Relaxed surfaces of TlInTa2Ba4O12 (I41/a)

Miller indices refer to the conventional cell with roughly a = 8.3 Å, c = 16.8 Å. A slab's termination, or an adsorbate's site, needn't be the most stable one. Unless it was free, the lattice is the bulk crystal's, which may come from another functional.

A (101) slab (16 Ba, 4 In, 48 O, 8 Ta and 4 Tl atoms), relaxed in r2SCAN:
80
Lattice="8.3599 0 0 -4.1799 9.3653 0 0 0 30.7679" pbc="T T F"
O -0.393 2.224 7.992
Ba -1.945 6.895 8.151
O 6.276 4.275 8.74
O 1.977 3.56 8.879
Tl 4.168 3.867 8.946
O -0.247 8.674 8.94
Ta 0.018 3.679 9.015
O 4.374 8.329 8.995
Ba 6.269 0.654 9.446
O -0.029 5.608 9.455
Ba 2.07 0.872 9.844
O 4.092 5.667 10.115
O 4.34 2.433 10.596
O -0.153 2.973 10.713
In 0.044 7.508 10.675
Ta 4.152 7.551 10.712
O -2.177 7.384 10.827
O 2.19 7.652 10.797
O 0.067 0.009 11.555
Ba 2.106 4.747 11.723
Ba -2.114 4.762 11.696
O -0.056 9.342 11.909
O 2.183 1.957 12.433
Ta 4.207 1.836 12.533
O 0.079 6.346 12.547
In -0.007 1.856 12.625
O 4.126 6.793 12.622
O 6.181 1.804 12.659
O 4.2 3.717 13.194
Ba -2.103 8.426 13.496
Ba 2.105 8.448 13.5
O -0.027 3.76 13.626
O 4.078 1.203 14.407
Ta 0 5.613 14.418
O -1.964 5.657 14.382
O 0.083 0.832 14.519
O 1.969 5.515 14.489
Tl 4.182 5.625 14.469
O 0.043 7.441 15.134
Ba 2.079 2.827 15.384
Ba 6.281 2.826 15.384
O 4.137 7.577 15.634
O -0.083 4.82 16.249
Ta 0 0.039 16.35
Tl 4.178 0.028 16.299
O 6.391 0.137 16.279
O 4.282 4.45 16.361
O -2.216 9.361 16.386
O 0.027 1.893 17.142
Ba -2.077 6.592 17.272
Ba 2.075 6.57 17.268
O 4.16 1.936 17.574
In 0.007 3.797 18.143
O 2.179 3.849 18.109
O 0.054 8.225 18.146
Ta 4.152 3.817 18.235
O 4.101 8.672 18.221
O 6.177 3.696 18.335
O 4.236 5.676 18.859
Ba 6.254 0.905 19.045
Ba 2.114 0.891 19.072
O -0.067 5.644 19.213
O -2.003 7.634 19.941
O 1.99 7.366 19.97
O 0.153 2.68 20.055
Ta 0.028 7.467 20.056
In 4.136 7.51 20.093
O 4.02 3.22 20.172
O 0.088 9.351 20.653
Ba -2.07 4.781 20.924
O 0.029 0.045 21.313
Ba 2.091 4.999 21.322
Tl 4.192 1.785 21.821
Ta -0.018 1.973 21.753
O 4.426 6.343 21.828
O -0.194 6.689 21.773
O 6.383 2.092 21.889
O 2.084 1.377 22.027
Ba -2.235 8.123 22.617
O 0.393 3.429 22.776

A (101) slab (16 Ba, 4 In, 48 O, 8 Ta and 4 Tl atoms), relaxed in r2SCAN with the first 40 atoms held:
80
Lattice="8.3599 0 0 -4.1799 9.3653 0 0 0 31.5368" pbc="T T F"
O 2.18 1.908 12.395
O 4.059 6.652 12.415
In 0 1.884 12.509
Ta 4.18 1.858 12.496
O 6.18 1.808 12.597
O 0.113 6.501 12.577
O 4.18 3.626 13.377
Ba -2.094 8.445 13.437
Ba 2.086 8.446 13.437
O 0 3.819 13.474
O 4.059 0.975 14.255
O -1.968 5.657 14.255
Ta 0 5.607 14.366
Tl 4.18 5.634 14.379
O 0.113 0.937 14.473
O 1.968 5.549 14.472
O 0 7.375 15.248
Ba 2.082 2.824 15.317
Ba 6.278 2.829 15.311
O 4.18 7.643 15.381
Tl 4.18 0.019 16.249
O 6.392 0.103 16.156
O -0.113 4.715 16.156
Ta 0 0.045 16.263
O 4.301 4.678 16.374
O -2.212 9.361 16.373
O 0 1.833 17.155
Ba -2.086 6.573 17.192
Ba 2.094 6.572 17.192
O 4.18 2.027 17.251
O 2.18 3.845 18.032
In 0 3.768 18.12
Ta 4.18 3.795 18.133
O 4.067 8.517 18.052
O 6.18 3.744 18.233
O 0.121 8.366 18.213
O 4.18 5.583 19.025
Ba 2.082 0.96 19.058
Ba 6.278 0.962 19.051
O 0 5.704 19.085
O 0.023 2.202 7.957
O 6.32 3.811 8.753
Tl 4.166 3.953 8.83
Ta -0.051 3.738 8.933
O 2.035 3.737 8.909
O 4.226 8.625 9.009
Ba 1.914 0.942 9.713
Ba 6.435 0.907 9.705
O 0.008 5.605 9.651
O 4.18 5.755 9.925
Ta 4.17 7.588 10.532
O -0.102 2.905 10.606
O 2.144 7.69 10.634
O 4.302 2.703 10.676
In 0.003 7.425 10.697
O -2.156 7.601 10.767
O 4.172 0.086 11.486
O 0 0.005 11.575
Ba 2.137 4.792 11.584
Ba 6.203 4.809 11.582
O -1.981 7.576 19.899
O 4.051 2.991 19.962
O 1.997 7.427 20.039
Ta 0.011 7.466 20.007
In 4.185 7.494 19.955
O 0.091 2.776 20.056
O -0.025 0.129 20.814
Ba 1.959 4.724 20.938
O 0.077 9.262 20.917
Ba -1.945 4.721 20.959
O -0.094 6.665 21.749
Tl 4.188 1.867 21.816
O 6.283 1.946 21.783
O 2.1 1.696 21.899
Ta 0.02 1.912 21.994
O 4.234 6.692 21.953
Ba 2.315 8.371 22.548
O 0.087 3.633 22.621
Ba -2.273 8.365 22.553
O -0.061 0.694 23.422

A (001) slab (16 Ba, 4 In, 48 O, 8 Ta and 4 Tl atoms), relaxed in r2SCAN with the first 40 atoms held:
80
Lattice="8.3599 0 0 0 8.3599 0 0 0 30.65" pbc="T T F"
O 4.18 4.18 12.09
O 0 0 12.172
Ba 2.094 2.082 12.24
Ba 6.274 2.082 12.239
Ba 2.086 6.278 12.239
Ba 6.266 6.278 12.24
O 4.18 0 12.307
O 0 4.18 12.389
In 0 0 14.335
Ta 4.18 0 14.305
O 2.18 0.113 14.306
O 4.301 1.968 14.3
Tl 4.18 4.18 14.335
O 4.059 6.392 14.3
O 6.18 8.247 14.306
O 8.247 2.18 14.364
O 1.968 4.059 14.369
Ta 0 4.18 14.365
O 6.392 4.301 14.369
O 0.113 6.18 14.364
O 4.18 0 16.281
Ba 2.082 2.086 16.431
Ba 6.278 2.094 16.429
O 0 4.18 16.363
Ba 2.082 6.266 16.429
Ba 6.278 6.274 16.431
O 0 0 16.497
O 4.18 4.18 16.579
Ta 0 0 18.495
Tl 4.18 0 18.525
O 6.392 0.121 18.491
O 0.113 2 18.496
In 0 4.18 18.525
O 8.247 6.36 18.496
O 1.968 8.239 18.491
O 4.059 2.212 18.56
O 6.18 4.067 18.554
Ta 4.18 4.18 18.555
O 2.18 4.293 18.554
O 4.301 6.148 18.56
O 0 4.18 7.894
O 4.18 0 7.991
O 4.18 4.18 8.128
O 0 0 8.177
Ba 2.093 2.072 8.195
Ba 6.236 2.064 8.192
Ba 2.123 6.296 8.192
Ba 6.267 6.288 8.195
Ta 0 0 10.142
In 4.18 0 10.113
O 3.967 2.184 10.114
O 6.135 3.947 10.118
Tl 0 4.18 10.071
Ta 4.18 4.18 10.095
O 2.225 4.413 10.118
O 4.393 6.175 10.114
O 6.367 0.211 10.154
O 0.231 1.953 10.166
O 8.129 6.407 10.166
O 1.993 8.149 10.154
O 0 0 20.492
O 4.18 4.18 20.552
Ba 2.085 2.082 20.707
Ba 6.273 2.081 20.706
O 0 4.18 20.677
Ba 2.087 6.279 20.706
Ba 6.275 6.278 20.707
O 4.18 0 20.762
Ta 0 4.18 22.543
Ta 4.18 0 22.617
O 1.976 4.17 22.649
O 6.384 4.19 22.649
O 2.228 0.011 22.747
O 4.19 1.983 22.703
O 8.349 2.235 22.689
In 4.18 4.18 22.677
O 0.011 6.125 22.689
O 4.17 6.377 22.703
O 6.132 8.349 22.747
Tl 0 0 22.801

A (110) slab (16 Ba, 4 In, 48 O, 8 Ta and 4 Tl atoms), relaxed in r2SCAN:
80
Lattice="10.2557 0 0 -3.4412 9.6611 0 0 0 27.6218" pbc="T T F"
O 7.499 3.514 8.118
O -0.762 6.018 8.161
O 5.857 1.01 8.325
O 1.017 1.341 8.333
Ba -0.243 3.454 8.927
Ba 3.385 1.162 9.316
Ta 6.799 2.279 9.299
Ba 6.925 5.754 9.343
O 1.822 6.19 9.27
O 4.934 3.51 9.422
Tl 3.304 4.76 9.402
Ba 3.396 8.507 9.353
O 8.388 1.198 9.541
Ta -0.144 7.054 9.535
In 0.092 0.066 9.559
O -1.63 8.253 9.578
O 0.996 8.529 10.215
O 5.857 8.195 10.52
O 2.145 3.43 10.781
O 7.582 3.672 10.819
O 4.356 5.952 10.937
O -0.611 6.054 11.026
O 6.03 1.451 11.072
O 0.664 1.044 11.355
Ta 5.18 7.235 12.216
O 3.531 8.331 12.156
O 3.232 1.288 12.317
Ba 5.135 3.605 12.329
O 6.859 6.167 12.252
Tl 1.654 9.632 12.272
Ba 8.422 1.267 12.382
Ta 1.61 2.43 12.359
In 8.497 4.765 12.402
Ba 1.79 5.993 12.36
Ba -1.76 8.431 12.444
O -0.042 3.502 12.539
O 0.675 8.207 13.537
O 5.975 8.536 13.451
O 2.59 3.69 13.598
O 4.452 6.146 13.701
O 7.491 3.515 13.921
O -0.903 5.972 14.024
O 1.012 1.455 14.085
O 5.967 1.126 14.171
O 1.729 6.159 15.083
Ba 3.447 1.23 15.178
In 3.446 4.896 15.22
Ba 3.52 8.395 15.24
Tl 0.032 0.029 15.349
Ba -0.103 3.668 15.262
Ba 6.807 6.056 15.293
Ta 0.077 7.231 15.263
O -1.545 8.373 15.305
Ta 6.762 2.426 15.406
O 5.083 3.494 15.37
O 8.412 1.33 15.466
O 1.023 8.617 16.267
O 5.912 8.21 16.549
O 2.298 3.607 16.595
O 7.586 3.709 16.684
O 4.36 5.989 16.802
O -0.458 6.231 16.841
O 6.085 1.466 17.102
O 0.691 1.132 17.406
O 3.316 1.408 18.043
Ta 1.831 2.607 18.087
O 3.554 8.463 18.08
In 1.594 9.595 18.063
Tl -1.618 4.901 18.22
O 7.008 6.151 18.2
Ba 8.546 1.154 18.268
Ba 5.017 3.907 18.279
Ta 5.143 7.382 18.323
Ba -1.699 8.499 18.306
O -0.136 3.471 18.352
Ba 1.93 6.207 18.695
O 0.67 8.32 19.289
O 6.085 8.651 19.297
O 2.448 3.643 19.461
O 4.443 6.147 19.503

A (105) slab (32 Ba, 8 In, 96 O, 16 Ta and 8 Tl atoms), relaxed in r2SCAN with the first 56 atoms held:
160
Lattice="8.3599 0 0 -4.1799 22.5174 0 0 0 28.2418" pbc="T T F"
O 6.18 3.026 12.245
In 0 3.119 12.176
Ta 4.18 3.13 12.204
O 2.18 3.235 12.161
O 0.121 14.252 12.19
O 4.067 14.472 12.17
O 0 7.723 12.427
Ba -2.098 19.034 12.566
Ba 2.098 19.041 12.564
O 4.18 7.834 12.704
O 4.059 1.305 12.941
Ta 0 12.427 12.927
O -2 12.532 12.885
O 0.113 1.085 12.961
O 2 12.323 12.969
In 4.18 12.438 12.954
Ba 2.094 5.831 13.345
Ba 6.274 5.832 13.347
O 4.18 17.072 13.281
O 0 17.153 13.482
O -0.121 10.598 13.655
O -2.212 21.632 13.745
Ta 4.18 21.746 13.704
Tl 0 21.757 13.732
O 2.212 21.857 13.655
O 4.293 10.425 13.793
O 4.18 3.874 14.058
Ba -2.098 15.155 14.123
Ba 2.098 15.161 14.119
O 0 3.924 14.183
O 4.067 19.89 14.449
Tl 0 8.558 14.51
Ta 4.18 8.569 14.537
O 2.212 8.684 14.497
O 6.148 8.459 14.587
O 0.121 19.717 14.587
O 0 13.162 14.76
Ba 2.086 1.967 14.896
Ba 6.266 1.966 14.895
O 4.18 13.243 14.961
O 0.121 6.493 15.301
O 4.067 6.713 15.281
Ta 0 17.888 15.315
In 4.18 17.877 15.288
O -2 17.993 15.273
O 2 17.784 15.357
O 4.18 22.481 15.538
Ba 2.098 11.282 15.676
Ba 6.262 11.274 15.677
O 4.18 0.075 15.815
Ta 0 4.668 16.038
O 6.36 4.772 15.997
O 2 4.563 16.08
In 4.18 4.679 16.066
O 4.293 15.843 16.072
O -0.121 16.063 16.052
Tl 4.169 1.254 7.575
O 1.544 2.102 7.835
O 6.775 2.202 7.794
Ba 2.118 7.861 8.09
O -0.006 19.122 8.157
Ta -0.047 1.483 8.489
O 4.145 12.645 8.527
O 0.019 12.671 8.488
O 3.901 5.915 8.672
O 0.208 6.112 8.819
O 2.24 10.633 8.847
Ba -1.983 17.517 8.926
Ba 1.975 17.507 8.912
O 4.095 22.177 8.965
O 6.104 10.714 9.22
In -0.037 10.777 9.157
O 0.028 22.061 9.196
Ta 4.204 10.962 9.272
O -0.009 15.753 9.329
Ba 6.121 4.377 9.395
Ba 2.123 4.232 9.538
O 3.904 8.969 9.598
O 4.157 15.673 9.555
Ta -0.006 20.212 9.676
O 0.16 8.799 9.757
O -2.044 20.171 9.815
Ba -1.971 13.666 9.887
Ba 1.998 13.658 9.893
O 2.029 20.08 9.856
In 4.17 20.272 9.933
O -0.041 2.296 10.166
O 4.19 2.467 10.349
Ta -0.024 6.914 10.525
Tl 4.219 6.986 10.542
O 4.236 18.23 10.52
O 6.406 7.009 10.653
O 1.964 6.955 10.762
O -0.063 18.461 10.77
Ba 2.228 0.344 11.031
Ba 6.113 0.376 11.042
O 4.06 11.457 11.05
O 0.022 11.574 11.133
O -0.09 5.088 11.344
Ta 4.166 16.246 11.379
O -2.234 16.319 11.436
Tl -0.001 16.309 11.429
O 2.22 16.492 11.404
O 4.296 4.986 11.549
O -0.01 20.972 11.655
Ba 2.045 9.634 11.834
Ba 6.309 9.65 11.839
O 4.18 21.053 11.849
O 4.18 9.262 16.392
Ba -2.045 20.682 16.407
Ba 2.051 20.665 16.402
O 0.01 9.343 16.587
O -0.116 2.812 16.693
O -2.22 13.824 16.838
Tl 0.001 14.006 16.813
O 2.234 13.996 16.806
O 4.269 2.71 16.898
Ta 4.194 14.069 16.863
O -0.022 18.742 17.109
Ba 6.427 7.422 17.199
Ba 1.952 7.454 17.211
O 4.3 18.858 17.192
O 2.216 0.843 17.48
O 0.063 11.855 17.472
O 6.133 0.789 17.589
Tl -0.039 0.811 17.7
Ta 4.204 0.884 17.717
O 4.124 12.086 17.721
O -0.01 5.331 17.892
O 4.221 5.501 18.076
In 4.19 10.044 18.309
Ba -1.998 16.657 18.349
O 2.044 10.144 18.427
O 6.331 10.236 18.386
Ba 1.971 16.65 18.355
O -0.16 21.516 18.485
Ta 0.006 10.103 18.566
O -3.904 21.346 18.643
Ba 2.057 3.566 18.704
O 4.203 14.643 18.687
Ba 6.418 3.421 18.847
O 0.009 14.562 18.912
O -0.028 8.254 19.046
Ta 4.156 19.354 18.97
O 2.256 19.602 19.022
In 0.037 19.538 19.085
O 4.265 8.138 19.277
Ba -1.975 12.808 19.329
Ba 1.983 12.798 19.316
O 3.972 1.686 19.423
O -2.24 19.683 19.395
O 0.279 1.883 19.569
O 4.215 17.67 19.715
Ta 4.227 6.315 19.753
O -0.019 17.645 19.754
O 0.006 11.193 20.084
Ba -2.118 22.454 20.152
O 5.765 5.596 20.448
O 2.636 5.696 20.407
Tl 0.011 6.544 20.667
